Relaxed structures from a DFT study of interstitial F at the coincidence interface of tetragonal MoSi2(110) with Ti(0001)

They can include metastable forms and reference structures, such as a clean host or a free molecule. Learned potentials proposed many of the starting structures, and made any amorphous part.

A periodic cell (FMo24Si48Ti36), relaxed in r2SCAN with the first 21 atoms held:
109
Lattice="9.0347 0 0 4.4959 7.8367 0 -0.3944 -0.2284 22.7739" pbc="T T T"
Ti 10.515 4.364 19.083
Ti 2.944 1.772 19.324
Ti 8.995 6.924 19.324
Ti 9.066 1.795 19.374
Ti 4.445 4.382 19.382
Ti 7.566 4.385 19.374
Ti 12.007 6.927 19.382
Ti 5.987 1.741 19.536
Ti 5.987 6.974 19.546
Si 1.507 1.673 21.552
Si 3.768 3.001 21.553
Si 8.192 3.019 21.574
Mo 10.505 4.358 21.635
Si 3.793 5.704 21.577
Si 8.194 5.726 21.552
Si 10.471 7.027 21.553
Mo 8.253 0.445 21.748
Mo 5.99 4.352 21.748
Mo 3.745 0.443 21.766
Si 5.981 1.738 21.974
Si 6.003 6.984 21.979
Si 9.783 3.954 1.08
Si 12.011 5.244 1.081
Si 3.036 0.047 1.235
Si 7.524 0.022 1.153
Si 5.235 1.321 1.236
Si 9.777 1.342 1.152
Mo 2.999 2.644 1.153
Mo 7.541 2.655 1.211
Si 5.249 3.951 1.153
Si 7.513 5.249 1.154
Mo 5.223 6.546 1.21
Mo 9.767 6.557 1.152
Mo 4.133 0.694 3.447
Mo 8.648 0.692 3.435
Si 1.878 2.014 3.415
Si 4.107 3.305 3.416
Si 8.639 3.305 3.442
Mo 6.377 4.612 3.438
Mo 10.893 4.61 3.418
Si 4.112 5.914 3.43
Si 8.649 5.916 3.416
Si 6.356 7.214 3.439
Si 10.879 7.209 3.415
Si 6.407 2.012 3.451
Si 3.013 0.057 5.681
Si 7.528 0.063 5.696
Si 0.725 1.359 5.687
Si 5.258 1.36 5.686
Mo 2.993 2.663 5.684
Mo 7.514 2.666 5.703
Si 5.263 3.971 5.707
Si 9.77 3.972 5.685
Si 2.966 5.261 5.672
Si 7.492 5.259 5.706
Mo 5.236 6.579 5.676
Mo 9.757 6.579 5.682
Mo 4.147 0.724 7.906
Mo 10.873 4.615 7.927
Si 4.132 5.943 7.899
Si 6.334 7.222 7.887
Si 10.877 7.248 7.935
Mo 8.64 0.72 7.951
Si 1.861 2.021 7.961
Si 6.393 2.037 8.024
Si 4.117 3.322 7.979
Si 8.626 3.321 8.044
Mo 6.37 4.625 7.976
Si 8.628 5.927 7.968
Si 2.971 0.065 9.919
Si 2.971 5.354 9.976
Mo 5.224 6.605 10.125
Mo 9.758 6.594 10.129
Si 7.539 0.092 10.183
Mo 2.99 2.667 10.153
Si 0.796 1.313 10.331
Si 5.187 1.335 10.285
Mo 7.499 2.693 10.268
Si 9.833 4.01 10.34
Si 5.189 4.036 10.364
Si 7.475 5.374 10.359
Ti 3.005 -0.119 12.348
Ti 3.169 4.821 12.379
Ti 0.076 0.087 12.534
Ti 5.922 0.109 12.477
Ti 1.369 2.589 12.54
Ti 4.686 2.563 12.524
Ti 8.959 5.184 12.547
Ti 6.093 5.147 12.604
Ti 7.555 2.587 12.831
F 11.996 6.768 12.79
Ti 3.02 1.675 14.687
Ti 4.538 4.263 14.845
Ti 10.507 4.283 14.791
Ti 11.968 6.893 14.826
Ti 6.032 6.961 14.798
Ti 8.958 7.005 14.77
Ti 9.026 1.644 14.899
Ti 6.004 1.656 14.893
Ti 7.511 4.348 14.877
Ti 1.541 2.553 17.035
Ti 9.001 5.238 17.046
Ti 2.945 -0.002 17.093
Ti 4.514 2.547 17.141
Ti 3.028 5.231 17.057
Ti 0.016 -0.084 17.159
Ti 6.068 0.002 17.158
Ti 7.475 2.615 17.182
Ti 6.024 5.275 17.163

A periodic cell (FMo24Si48Ti36), relaxed in r2SCAN with the first 21 atoms held:
109
Lattice="9.0347 0 0 4.4959 7.8367 0 -0.3944 -0.2284 22.7739" pbc="T T T"
Ti 10.515 4.364 19.083
Ti 2.944 1.772 19.324
Ti 8.995 6.924 19.324
Ti 9.066 1.795 19.374
Ti 4.445 4.382 19.382
Ti 7.566 4.385 19.374
Ti 12.007 6.927 19.382
Ti 5.987 1.741 19.536
Ti 5.987 6.974 19.546
Si 1.507 1.673 21.552
Si 3.768 3.001 21.553
Si 8.192 3.019 21.574
Mo 10.505 4.358 21.635
Si 3.793 5.704 21.577
Si 8.194 5.726 21.552
Si 10.471 7.027 21.553
Mo 8.253 0.445 21.748
Mo 5.99 4.352 21.748
Mo 3.745 0.443 21.766
Si 5.981 1.738 21.974
Si 6.003 6.984 21.979
Si 9.792 3.936 1.08
Si 2.985 5.227 1.08
Si 3.046 0.028 1.236
Si 7.533 0.005 1.153
Si 0.751 1.324 1.154
Si 5.245 1.302 1.236
Mo 3.007 2.627 1.153
Mo 7.549 2.637 1.211
Si 5.257 3.933 1.154
Si 7.523 5.231 1.153
Mo 5.232 6.528 1.209
Mo 9.775 6.54 1.151
Mo 4.151 0.66 3.447
Mo 8.666 0.658 3.436
Si 1.894 1.979 3.417
Si 4.124 3.27 3.417
Si 8.655 3.269 3.441
Mo 6.394 4.577 3.435
Mo 10.91 4.576 3.416
Si 4.129 5.881 3.429
Si 8.667 5.883 3.415
Si 6.374 7.181 3.439
Si 10.897 7.176 3.414
Si 6.423 1.976 3.452
Si 3.039 0.009 5.683
Si 7.553 0.015 5.702
Si 0.747 1.306 5.705
Si 5.285 1.309 5.692
Mo 3.019 2.612 5.681
Mo 7.538 2.614 5.702
Si 5.288 3.919 5.7
Si 9.793 3.919 5.677
Si 2.99 5.214 5.667
Si 7.518 5.21 5.699
Mo 5.263 6.529 5.674
Mo 9.782 6.533 5.681
Mo 4.176 0.669 7.913
Mo 10.902 4.551 7.904
Si 4.168 5.889 7.886
Si 8.66 5.864 7.949
Si 6.369 7.166 7.89
Mo 8.676 0.651 7.968
Si 1.891 1.959 7.972
Si 6.43 1.965 8.042
Si 8.655 3.249 8.039
Si 4.154 3.259 7.961
Mo 6.405 4.563 7.966
Si 10.916 7.187 7.958
Si 3.033 -0.058 9.933
Si 3.039 5.222 9.927
Mo 3.016 2.631 10.15
Mo 5.279 6.518 10.136
Mo 9.81 6.523 10.086
Si 7.577 -0.073 10.344
Si 5.212 1.281 10.315
Mo 7.553 2.597 10.28
Si 5.239 3.962 10.336
Si 9.847 3.97 10.303
Si 7.516 5.256 10.323
Si 0.831 1.242 10.354
Ti 2.801 0.314 12.343
Ti 3.002 5.28 12.374
Ti 6.125 0.172 12.509
Ti 4.523 2.639 12.544
Ti 1.42 2.653 12.498
Ti -0.009 0.064 12.583
Ti 8.903 5.019 12.553
Ti 6.013 5.218 12.556
Ti 7.459 2.637 12.847
F 8.884 6.995 12.797
Ti 10.537 4.379 14.747
Ti 2.934 1.766 14.79
Ti 9.041 1.761 14.832
Ti 4.463 4.417 14.76
Ti 5.975 6.976 14.845
Ti 11.969 7.021 14.805
Ti 8.973 7.1 14.819
Ti 5.935 1.721 14.896
Ti 7.406 4.409 14.904
Ti 3.026 5.259 17.035
Ti 8.99 5.301 17.03
Ti 2.936 -0.022 17.121
Ti 1.463 2.618 17.053
Ti 4.513 2.659 17.133
Ti 0.031 0.008 17.153
Ti 5.98 0.048 17.163
Ti 7.48 2.589 17.18
Ti 5.946 5.302 17.174

A periodic cell (FMo24Si48Ti36), relaxed in r2SCAN with the first 21 atoms held:
109
Lattice="9.0347 0 0 4.4959 7.8367 0 -0.3944 -0.2284 22.7739" pbc="T T T"
Ti 10.515 4.364 19.083
Ti 2.944 1.772 19.324
Ti 8.995 6.924 19.324
Ti 9.066 1.795 19.374
Ti 4.445 4.382 19.382
Ti 7.566 4.385 19.374
Ti 12.007 6.927 19.382
Ti 5.987 1.741 19.536
Ti 5.987 6.974 19.546
Si 1.507 1.673 21.552
Si 3.768 3.001 21.553
Si 8.192 3.019 21.574
Mo 10.505 4.358 21.635
Si 3.793 5.704 21.577
Si 8.194 5.726 21.552
Si 10.471 7.027 21.553
Mo 8.253 0.445 21.748
Mo 5.99 4.352 21.748
Mo 3.745 0.443 21.766
Si 5.981 1.738 21.974
Si 6.003 6.984 21.979
Si 9.782 3.939 1.08
Si 12.009 5.229 1.081
Si 3.035 0.032 1.236
Si 7.522 0.007 1.153
Si 5.235 1.306 1.236
Si 9.776 1.327 1.155
Mo 2.997 2.629 1.151
Mo 7.539 2.64 1.212
Si 5.247 3.936 1.153
Si 7.513 5.234 1.154
Mo 5.221 6.531 1.208
Mo 9.764 6.543 1.151
Mo 4.131 0.666 3.446
Mo 8.646 0.663 3.436
Si 1.874 1.985 3.417
Si 4.104 3.275 3.417
Si 8.635 3.275 3.443
Mo 6.374 4.584 3.435
Mo 10.889 4.581 3.414
Si 4.108 5.886 3.426
Si 8.647 5.889 3.417
Si 6.354 7.187 3.439
Si 10.876 7.182 3.417
Si 6.402 1.982 3.453
Si 3.011 0.018 5.681
Si 7.522 0.022 5.702
Si 0.716 1.315 5.703
Si 5.255 1.317 5.697
Mo 2.99 2.621 5.681
Mo 7.508 2.622 5.699
Si 5.259 3.928 5.699
Si 9.764 3.929 5.678
Si 2.961 5.222 5.667
Si 7.49 5.218 5.701
Mo 5.233 6.537 5.671
Mo 9.754 6.541 5.682
Mo 4.139 0.672 7.921
Mo 10.86 4.565 7.909
Si 4.13 5.9 7.886
Si 6.332 7.176 7.878
Mo 8.629 0.674 7.958
Si 1.852 1.971 7.966
Si 6.39 1.975 8.05
Si 4.117 3.268 7.963
Si 8.614 3.261 8.044
Mo 6.376 4.565 7.955
Si 8.624 5.876 7.962
Si 10.875 7.198 7.969
Si 2.968 -0.028 9.942
Si 2.982 5.235 9.933
Mo 2.985 2.63 10.149
Mo 5.208 6.521 10.06
Mo 9.752 6.537 10.153
Si 7.548 -0.06 10.341
Si 0.773 1.257 10.328
Si 5.169 1.277 10.335
Mo 7.499 2.614 10.296
Si 5.2 3.992 10.325
Si 9.811 3.957 10.306
Si 7.46 5.275 10.315
Ti 3.231 0.282 12.377
Ti 3.011 5.27 12.382
Ti 6.033 0.05 12.506
Ti 1.45 2.643 12.518
Ti 4.554 2.657 12.509
Ti 8.986 5.192 12.511
Ti 8.935 0.198 12.581
Ti 6.117 5.035 12.576
F 6.107 7.01 12.797
Ti 7.559 2.629 12.876
Ti 10.557 4.407 14.708
Ti 5.94 1.721 14.843
Ti 3.044 1.787 14.792
Ti 4.525 4.353 14.8
Ti 9.041 7.002 14.796
Ti 12.016 7.033 14.797
Ti 9.1 1.727 14.904
Ti 7.528 4.424 14.906
Ti 6.002 6.969 14.867
Ti 1.527 2.654 17.042
Ti 3.029 5.266 17.02
Ti 9.048 5.259 17.045
Ti 2.957 -0.013 17.103
Ti 0.085 -0.032 17.176
Ti 6.034 0.064 17.151
Ti 4.56 2.623 17.154
Ti 7.471 2.594 17.163
Ti 6.011 5.334 17.177

A periodic cell (FMo24Si48Ti36), relaxed in r2SCAN with the first 21 atoms held:
109
Lattice="9.0347 0 0 4.4959 7.8367 0 -0.3944 -0.2284 22.7739" pbc="T T T"
Ti 10.515 4.364 19.083
Ti 2.944 1.772 19.324
Ti 8.995 6.924 19.324
Ti 9.066 1.795 19.374
Ti 4.445 4.382 19.382
Ti 7.566 4.385 19.374
Ti 12.007 6.927 19.382
Ti 5.987 1.741 19.536
Ti 5.987 6.974 19.546
Si 1.507 1.673 21.552
Si 3.768 3.001 21.553
Si 8.192 3.019 21.574
Mo 10.505 4.358 21.635
Si 3.793 5.704 21.577
Si 8.194 5.726 21.552
Si 10.471 7.027 21.553
Mo 8.253 0.445 21.748
Mo 5.99 4.352 21.748
Mo 3.745 0.443 21.766
Si 5.981 1.738 21.974
Si 6.003 6.984 21.979
Si 9.779 3.937 1.079
Si 12.007 5.228 1.08
Si 3.032 0.03 1.236
Si 7.519 0.005 1.151
Si 5.232 1.304 1.235
Si 9.773 1.324 1.155
Mo 2.994 2.627 1.151
Mo 7.536 2.638 1.211
Si 5.244 3.934 1.151
Si 7.509 5.232 1.154
Mo 5.218 6.529 1.208
Mo 9.762 6.54 1.151
Mo 4.125 0.662 3.445
Mo 8.64 0.66 3.436
Si 1.87 1.981 3.415
Si 6.397 1.978 3.449
Si 4.099 3.271 3.417
Si 8.629 3.271 3.44
Mo 6.37 4.579 3.436
Mo 10.885 4.577 3.414
Si 4.105 5.883 3.425
Si 8.643 5.886 3.415
Si 6.348 7.182 3.439
Si 10.871 7.178 3.416
Si 3.004 0.012 5.68
Si 7.515 0.015 5.703
Si 0.709 1.306 5.698
Si 5.246 1.311 5.692
Mo 2.983 2.615 5.682
Mo 7.499 2.615 5.699
Si 5.251 3.924 5.703
Si 9.757 3.923 5.67
Si 2.956 5.217 5.665
Si 7.48 5.214 5.699
Mo 5.226 6.532 5.673
Mo 9.747 6.535 5.681
Mo 4.132 0.665 7.914
Mo 10.849 4.556 7.899
Si 4.12 5.89 7.9
Si 6.321 7.165 7.881
Mo 8.623 0.653 7.965
Si 1.845 1.961 7.96
Si 6.375 1.964 8.043
Si 8.593 3.249 8.002
Si 4.109 3.263 7.97
Mo 6.357 4.567 7.965
Si 8.614 5.872 7.96
Si 10.869 7.189 7.969
Si 2.956 -0.015 9.922
Si 2.944 5.209 9.942
Mo 2.968 2.624 10.144
Mo 5.227 6.532 10.128
Mo 9.749 6.516 10.144
Si 9.73 3.907 10.175
Si 0.774 1.232 10.329
Si 5.154 1.257 10.346
Mo 7.484 2.606 10.26
Si 7.447 5.309 10.329
Si 7.535 -0.061 10.371
Si 5.195 3.979 10.372
Ti 3.357 5.457 12.333
Ti 3.101 0.065 12.353
Ti 1.412 2.522 12.497
Ti 8.886 5.215 12.496
Ti 0.001 0.15 12.599
Ti 6.044 0.092 12.555
Ti 4.584 2.608 12.555
Ti 6.122 5.179 12.602
Ti 7.506 2.622 12.819
F 10.701 4.468 12.803
Ti 3.026 1.702 14.759
Ti 4.571 4.386 14.838
Ti 10.716 4.482 14.804
Ti 6.073 7.024 14.777
Ti 8.974 7.025 14.757
Ti 12.079 7.03 14.837
Ti 5.997 1.745 14.893
Ti 9.049 1.798 14.896
Ti 7.562 4.369 14.895
Ti 1.53 2.651 17.038
Ti 9.053 5.26 17.037
Ti 2.978 -0.002 17.103
Ti 6.043 0.044 17.147
Ti 4.544 2.632 17.149
Ti 3.089 5.293 17.075
Ti 0.093 -0.002 17.155
Ti 7.473 2.602 17.194
Ti 6.037 5.333 17.155

A periodic cell (FMo24Si48Ti36), relaxed in r2SCAN with the first 21 atoms held:
109
Lattice="9.0347 0 0 4.4959 7.8367 0 -0.3944 -0.2284 22.7739" pbc="T T T"
Ti 10.515 4.364 19.083
Ti 2.944 1.772 19.324
Ti 8.995 6.924 19.324
Ti 9.066 1.795 19.374
Ti 4.445 4.382 19.382
Ti 7.566 4.385 19.374
Ti 12.007 6.927 19.382
Ti 5.987 1.741 19.536
Ti 5.987 6.974 19.546
Si 1.507 1.673 21.552
Si 3.768 3.001 21.553
Si 8.192 3.019 21.574
Mo 10.505 4.358 21.635
Si 3.793 5.704 21.577
Si 8.194 5.726 21.552
Si 10.471 7.027 21.553
Mo 8.253 0.445 21.748
Mo 5.99 4.352 21.748
Mo 3.745 0.443 21.766
Si 5.981 1.738 21.974
Si 6.003 6.984 21.979
Si 9.791 3.944 1.079
Si 12.017 5.234 1.079
Si 3.043 0.036 1.234
Si 7.531 0.012 1.153
Si 0.75 1.331 1.152
Si 5.243 1.31 1.235
Mo 3.006 2.634 1.151
Mo 7.548 2.645 1.21
Si 5.255 3.94 1.153
Si 7.521 5.239 1.152
Mo 5.23 6.535 1.209
Mo 9.774 6.547 1.151
Mo 4.147 0.674 3.444
Mo 8.662 0.672 3.436
Si 1.891 1.994 3.417
Si 6.42 1.991 3.448
Si 4.12 3.284 3.415
Si 8.653 3.285 3.435
Mo 6.391 4.592 3.436
Mo 10.907 4.59 3.414
Si 4.126 5.895 3.428
Si 8.664 5.898 3.416
Si 6.37 7.195 3.435
Si 10.892 7.19 3.415
Si 3.031 0.028 5.675
Si 7.548 0.034 5.699
Si 0.741 1.327 5.702
Si 5.277 1.328 5.686
Mo 3.014 2.631 5.682
Mo 7.535 2.636 5.698
Si 5.285 3.942 5.699
Si 9.79 3.942 5.672
Si 2.985 5.234 5.668
Si 7.514 5.232 5.702
Mo 5.258 6.55 5.672
Mo 9.777 6.554 5.682
Mo 4.174 0.689 7.915
Mo 10.894 4.581 7.908
Si 4.167 5.918 7.883
Si 6.358 7.187 7.892
Mo 8.669 0.677 7.966
Si 1.882 1.986 7.965
Si 6.435 1.998 7.995
Si 4.151 3.289 7.967
Si 8.659 3.287 8.024
Mo 6.401 4.594 7.966
Si 8.654 5.892 7.964
Si 10.914 7.212 7.966
Si 2.999 0.008 9.922
Si 3.034 5.259 9.902
Mo 5.25 6.544 10.136
Si 5.248 1.312 10.183
Mo 3.017 2.635 10.159
Mo 7.572 2.655 10.205
Mo 9.781 6.555 10.157
Si 7.565 -0.007 10.383
Si 0.808 1.25 10.375
Si 5.261 3.973 10.386
Si 9.864 3.987 10.355
Si 7.483 5.325 10.375
Ti 3.042 5.273 12.319
Ti 2.904 -0.044 12.365
Ti -0.017 0.064 12.623
Ti 1.432 2.574 12.558
Ti 4.249 2.679 12.561
Ti 6.037 5.216 12.619
Ti 8.943 5.223 12.562
Ti 10.436 7.618 12.552
Ti 7.637 2.711 12.747
F 5.953 1.732 12.896
Ti 10.581 4.397 14.662
Ti 2.929 1.621 14.804
Ti 4.421 4.377 14.801
Ti 11.974 6.911 14.798
Ti 6.003 6.985 14.82
Ti 8.861 7.001 14.805
Ti 8.961 1.765 14.909
Ti 7.481 4.319 14.907
Ti 6.004 1.741 14.951
Ti 1.479 2.641 17.026
Ti 2.992 5.242 17.039
Ti 9.019 5.223 17.022
Ti 0.035 -0.039 17.149
Ti 2.912 -0.036 17.138
Ti 4.525 2.603 17.149
Ti 6.008 0.048 17.155
Ti 7.428 2.58 17.22
Ti 5.978 5.306 17.154

A periodic cell (FMo24Si48Ti36), relaxed in r2SCAN with the first 21 atoms held:
109
Lattice="9.0347 0 0 4.4959 7.8367 0 -0.3944 -0.2284 22.7739" pbc="T T T"
Ti 10.515 4.364 19.083
Ti 2.944 1.772 19.324
Ti 8.995 6.924 19.324
Ti 9.066 1.795 19.374
Ti 4.445 4.382 19.382
Ti 7.566 4.385 19.374
Ti 12.007 6.927 19.382
Ti 5.987 1.741 19.536
Ti 5.987 6.974 19.546
Si 1.507 1.673 21.552
Si 3.768 3.001 21.553
Si 8.192 3.019 21.574
Mo 10.505 4.358 21.635
Si 3.793 5.704 21.577
Si 8.194 5.726 21.552
Si 10.471 7.027 21.553
Mo 8.253 0.445 21.748
Mo 5.99 4.352 21.748
Mo 3.745 0.443 21.766
Si 5.981 1.738 21.974
Si 6.003 6.984 21.979
Si 9.787 3.942 1.079
Si 12.015 5.233 1.079
Si 3.041 0.035 1.234
Si 7.528 0.011 1.152
Si 5.24 1.309 1.235
Si 9.781 1.33 1.152
Mo 3.003 2.632 1.151
Mo 7.545 2.644 1.21
Si 5.253 3.939 1.152
Si 7.518 5.238 1.153
Mo 5.227 6.534 1.208
Mo 9.771 6.546 1.151
Mo 4.141 0.672 3.444
Mo 8.656 0.67 3.436
Si 1.885 1.991 3.414
Si 6.414 1.989 3.45
Si 4.115 3.282 3.414
Si 8.646 3.282 3.439
Mo 6.386 4.59 3.435
Mo 10.901 4.588 3.414
Si 4.12 5.893 3.426
Si 8.658 5.895 3.415
Si 6.365 7.193 3.436
Si 10.887 7.188 3.415
Si 3.027 0.027 5.679
Si 7.537 0.031 5.699
Si 0.732 1.324 5.699
Si 5.271 1.327 5.688
Mo 3.006 2.631 5.679
Mo 7.524 2.632 5.702
Si 5.277 3.938 5.7
Si 9.779 3.938 5.674
Si 2.976 5.231 5.664
Si 7.507 5.228 5.702
Mo 5.25 6.547 5.67
Mo 9.77 6.548 5.681
Mo 4.162 0.685 7.904
Mo 10.88 4.574 7.906
Si 4.151 5.909 7.873
Si 6.356 7.186 7.876
Mo 8.657 0.67 7.963
Si 1.874 1.983 7.958
Si 6.407 1.984 8.037
Si 4.145 3.28 7.955
Si 8.637 3.276 8.032
Mo 6.389 4.587 7.972
Si 8.644 5.89 7.969
Si 10.895 7.207 7.966
Si 2.989 0.013 9.91
Si 3.02 5.256 9.901
Mo 3.017 2.654 10.141
Mo 9.782 6.543 10.148
Mo 5.253 6.552 10.123
Mo 7.513 2.62 10.242
Si 7.547 -0.029 10.346
Si 0.801 1.28 10.301
Si 5.202 1.268 10.338
Si 9.829 3.971 10.324
Si 5.239 4.005 10.377
Si 7.486 5.325 10.367
Ti 3.079 0.021 12.342
Ti 3.012 5.303 12.326
Ti 0.048 -0.004 12.518
Ti 4.546 2.602 12.518
Ti 1.679 2.676 12.477
Ti 9 5.28 12.518
Ti 6.072 0.129 12.587
Ti 6.02 5.325 12.609
Ti 7.389 2.834 12.791
F 9.044 1.883 13.167
Ti 4.439 4.317 14.746
Ti 10.55 4.463 14.732
Ti 3.093 1.667 14.789
Ti 12.118 6.863 14.77
Ti 8.962 7.019 14.774
Ti 6.047 7.055 14.838
Ti 5.959 1.83 14.908
Ti 7.501 4.443 14.885
Ti 8.776 1.56 15.111
Ti 1.51 2.606 16.985
Ti 3.028 5.229 17.047
Ti 9.024 5.276 17.047
Ti 2.978 -0.024 17.123
Ti 6.104 0.062 17.107
Ti 5.989 5.293 17.128
Ti 0.071 -0.105 17.218
Ti 4.521 2.621 17.169
Ti 7.432 2.678 17.224

A slab (FMo24Si48Ti36, net moment 8.6 μB), relaxed in r2SCAN with the first 21 atoms held:
109
Lattice="9.0347 0 0 4.4959 7.8367 0 0 0 33.43" pbc="T T F"
Ti 10.516 4.363 13.016
Ti 2.945 1.771 13.257
Ti 9.066 1.794 13.306
Ti 4.446 4.381 13.315
Ti 7.566 4.384 13.306
Ti 8.995 6.923 13.257
Ti 12.007 6.926 13.315
Ti 5.987 1.74 13.469
Ti 5.987 6.973 13.479
Si 1.507 1.672 15.484
Si 3.769 3 15.485
Si 8.193 3.018 15.507
Si 3.794 5.703 15.51
Si 8.194 5.725 15.484
Si 10.472 7.026 15.485
Mo 10.506 4.357 15.568
Mo 3.746 0.442 15.699
Mo 8.253 0.444 15.681
Mo 5.991 4.351 15.681
Si 5.982 1.737 15.907
Si 6.004 6.983 15.912
F 2.993 3.486 5.327
Ti 6.007 0.004 6.535
Ti 4.487 2.634 6.535
Ti 7.516 2.631 6.524
Ti 10.53 2.623 6.49
Ti 12.03 5.225 6.471
Ti 9.033 0.009 6.581
Ti 6.025 5.245 6.581
Ti 7.502 7.817 6.566
Ti 8.968 5.262 6.656
Ti 2.977 1.739 8.675
Ti 6.031 1.741 8.7
Ti 8.995 1.779 8.688
Ti 7.449 4.299 8.737
Ti 10.58 4.34 8.653
Ti 4.477 4.385 8.683
Ti 6.018 6.96 8.743
Ti 9.01 7.048 8.736
Ti 11.986 6.955 8.68
Ti 10.519 2.596 10.979
Ti 8.991 5.241 10.964
Ti 3.023 5.262 10.997
Ti 6.032 0.058 11.092
Ti 4.539 2.612 11.067
Ti 7.476 2.6 11.111
Ti 5.996 5.296 11.108
Ti 4.538 7.821 11.089
Ti 7.433 7.823 11.087
Si 9.394 3.713 17.791
Si 11.621 5.003 17.791
Si 4.844 1.078 17.946
Si 9.387 1.1 17.863
Mo 2.607 2.402 17.864
Mo 7.149 2.413 17.922
Si 4.858 3.71 17.862
Si 7.123 5.008 17.863
Mo 4.833 6.305 17.922
Mo 9.376 6.316 17.864
Si 7.14 7.64 17.948
Si 11.629 7.617 17.863
Si 1.489 1.76 20.129
Si 3.719 3.052 20.129
Mo 10.508 4.359 20.135
Si 8.262 5.666 20.13
Si 10.492 6.957 20.129
Mo 3.743 0.441 20.165
Mo 8.26 0.44 20.151
Si 6.013 1.756 20.161
Si 8.255 3.054 20.151
Mo 5.99 4.359 20.151
Si 3.726 5.664 20.152
Si 5.968 6.962 20.161
Si 4.864 1.091 22.416
Si 9.38 1.091 22.405
Mo 2.608 2.4 22.405
Mo 7.128 2.402 22.41
Si 4.869 3.711 22.405
Si 9.392 3.713 22.402
Si 7.111 5.008 22.405
Si 11.624 5.006 22.402
Mo 4.853 6.317 22.41
Mo 9.373 6.319 22.405
Si 7.116 7.628 22.416
Si 11.635 7.628 22.405
Mo 3.742 0.442 24.655
Mo 8.259 0.442 24.653
Si 1.496 1.758 24.689
Si 6.015 1.758 24.692
Si 3.718 3.045 24.689
Si 8.237 3.045 24.691
Mo 5.99 4.36 24.653
Mo 10.507 4.36 24.653
Si 3.743 5.675 24.691
Si 8.261 5.675 24.689
Si 5.965 6.962 24.692
Si 10.484 6.962 24.689
Mo 2.607 2.401 26.846
Mo 7.125 2.401 26.847
Mo 4.854 6.319 26.847
Mo 9.372 6.319 26.846
Si 4.841 1.079 26.925
Si 9.359 1.079 26.923
Si 4.89 3.723 26.923
Si 9.408 3.723 26.924
Si 7.089 4.997 26.923
Si 11.606 4.997 26.924
Si 7.138 7.641 26.925
Si 11.655 7.642 26.923

A slab (FMo24Si48Ti36, net moment 9.1 μB), relaxed in r2SCAN with the first 21 atoms held:
109
Lattice="9.0347 0 0 4.4959 7.8367 0 0 0 33.43" pbc="T T F"
Ti 10.516 4.363 13.016
Ti 2.945 1.771 13.257
Ti 9.066 1.794 13.306
Ti 4.446 4.381 13.315
Ti 7.566 4.384 13.306
Ti 8.995 6.923 13.257
Ti 12.007 6.926 13.315
Ti 5.987 1.74 13.469
Ti 5.987 6.973 13.479
Si 1.507 1.672 15.484
Si 3.769 3 15.485
Si 8.193 3.018 15.507
Si 3.794 5.703 15.51
Si 8.194 5.725 15.484
Si 10.472 7.026 15.485
Mo 10.506 4.357 15.568
Mo 3.746 0.442 15.699
Mo 8.253 0.444 15.681
Mo 5.991 4.351 15.681
Si 5.982 1.737 15.907
Si 6.004 6.983 15.912
F 12.026 7.003 5.218
Ti 12.014 5.3 6.447
Ti 3.003 0.059 6.526
Ti 1.529 2.598 6.534
Ti 10.562 7.825 6.47
Ti 13.487 7.793 6.541
Ti 4.481 2.607 6.596
Ti 7.515 2.675 6.562
Ti 6.05 5.245 6.578
Ti 8.977 5.232 6.671
Ti 2.986 1.727 8.733
Ti 6.043 1.717 8.705
Ti 9.005 1.769 8.674
Ti 10.596 4.34 8.659
Ti 4.476 4.418 8.662
Ti 6.039 6.983 8.72
Ti 11.967 6.961 8.733
Ti 9.014 7.079 8.685
Ti 7.443 4.312 8.77
Ti 10.496 2.599 10.987
Ti 3.035 5.232 11.002
Ti 9.011 5.273 10.951
Ti 0.059 0.004 11.083
Ti 5.997 0.066 11.089
Ti 4.561 2.642 11.07
Ti 7.489 2.57 11.115
Ti 5.975 5.305 11.107
Ti 7.445 7.798 11.084
Si 9.394 3.713 17.791
Si 11.621 5.003 17.791
Si 4.844 1.078 17.946
Si 9.387 1.099 17.863
Mo 2.608 2.402 17.864
Mo 7.149 2.413 17.922
Si 4.858 3.709 17.863
Si 7.123 5.008 17.863
Mo 4.833 6.305 17.922
Mo 9.376 6.316 17.864
Si 7.14 7.64 17.948
Si 11.629 7.617 17.862
Si 1.489 1.76 20.129
Si 3.72 3.052 20.129
Mo 10.508 4.359 20.135
Si 8.262 5.666 20.13
Si 10.493 6.957 20.129
Mo 3.743 0.441 20.165
Mo 8.26 0.44 20.151
Si 6.014 1.756 20.161
Si 8.255 3.054 20.151
Mo 5.991 4.359 20.151
Si 3.726 5.663 20.152
Si 5.968 6.962 20.161
Si 4.865 1.09 22.416
Si 9.38 1.09 22.405
Mo 2.608 2.399 22.405
Mo 7.128 2.401 22.41
Si 4.87 3.71 22.405
Si 9.392 3.712 22.402
Si 7.112 5.007 22.405
Si 11.624 5.005 22.402
Mo 4.853 6.316 22.41
Mo 9.373 6.318 22.405
Si 7.117 7.627 22.416
Si 11.636 7.627 22.405
Mo 3.743 0.44 24.655
Mo 8.26 0.44 24.653
Si 1.497 1.756 24.689
Si 6.016 1.757 24.692
Si 3.719 3.043 24.689
Si 8.238 3.044 24.691
Mo 5.991 4.359 24.653
Mo 10.508 4.359 24.653
Si 3.744 5.674 24.691
Si 8.262 5.674 24.689
Si 5.966 6.961 24.692
Si 10.485 6.961 24.689
Mo 2.608 2.4 26.846
Mo 7.126 2.4 26.847
Mo 4.856 6.318 26.847
Mo 9.374 6.318 26.846
Si 4.843 1.077 26.925
Si 9.36 1.077 26.923
Si 4.891 3.722 26.923
Si 9.409 3.722 26.924
Si 7.09 4.996 26.923
Si 11.608 4.995 26.924
Si 7.139 7.64 26.925
Si 11.656 7.64 26.923
